Relaxed crystal structures

CsLaNb2O7 (P4/mmm), relaxed in r2SCANh:
{"group": "P4/mmm", "cell": {"a": 3.893, "c": 11.336}, "sites": [["Cs", "1a", 0, 0, 0], ["La", "1b", 0, 0, 0.5], ["Nb", "2h", 0.5, 0.5, 0.3004], ["O", "1d", 0.5, 0.5, 0.5], ["O", "2h", 0.5, 0.5, 0.1447], ["O", "4i", 0, 0.5, 0.3373]]}

CsLaF4 (P4/mmm), relaxed in r2SCANh:
{"group": "P4/mmm", "cell": {"a": 4.106, "c": 6.993}, "sites": [["La", "1a", 0, 0, 0], ["Cs", "1d", 0.5, 0.5, 0.5], ["F", "4i", 0, 0.5, 0.19]]}

KLaF4 (P4/mmm), relaxed in r2SCANh:
{"group": "P4/mmm", "cell": {"a": 4.078, "c": 6.159}, "sites": [["La", "1a", 0, 0, 0], ["K", "1d", 0.5, 0.5, 0.5], ["F", "4i", 0, 0.5, 0.2165]]}

SrLaF5 (P4/mmm), relaxed in r2SCANh:
{"group": "P4/mmm", "cell": {"a": 3.941, "c": 6.187}, "sites": [["La", "1a", 0, 0, 0], ["Sr", "1d", 0.5, 0.5, 0.5], ["F", "4i", 0, 0.5, 0.2656], ["F", "1c", 0.5, 0.5, 0]]}

SrLa2F8 (P4/mmm), relaxed in r2SCANh:
{"group": "P4/mmm", "cell": {"a": 5.746, "c": 5.857}, "sites": [["La", "2f", 0, 0.5, 0], ["Sr", "1b", 0, 0, 0.5], ["F", "8r", 0.2379, 0.2379, 0.227]]}

RbLaF4 (P4/mmm), relaxed in r2SCANh:
{"group": "P4/mmm", "cell": {"a": 4.094, "c": 6.532}, "sites": [["La", "1a", 0, 0, 0], ["Rb", "1d", 0.5, 0.5, 0.5], ["F", "4i", 0, 0.5, 0.2037]]}

KLaF4 (I41/amd), relaxed in r2SCANh:
{"group": "I4_1/amd", "origin": 2, "cell": {"a": 5.957, "c": 11.464}, "sites": [["K", "4a", 0, 0.75, 0.125], ["La", "4b", 0, 0.25, 0.375], ["F", "16f", 0.2819, 0, 0]]}

KLaF4 (P21/m), relaxed in r2SCANh:
{"group": "P2_1/m", "cell": {"a": 6.348, "b": 3.838, "c": 7.853, "beta": 85.85}, "sites": [["La", "2e", 0.2385, 0.25, 0.1196], ["K", "2e", 0.7534, 0.25, 0.4079], ["F", "2e", 0.8568, 0.25, 0.0688], ["F", "2e", 0.3506, 0.25, 0.3887], ["F", "2e", 0.5057, 0.25, 0.8766], ["F", "2e", 0.9382, 0.25, 0.7251]]}
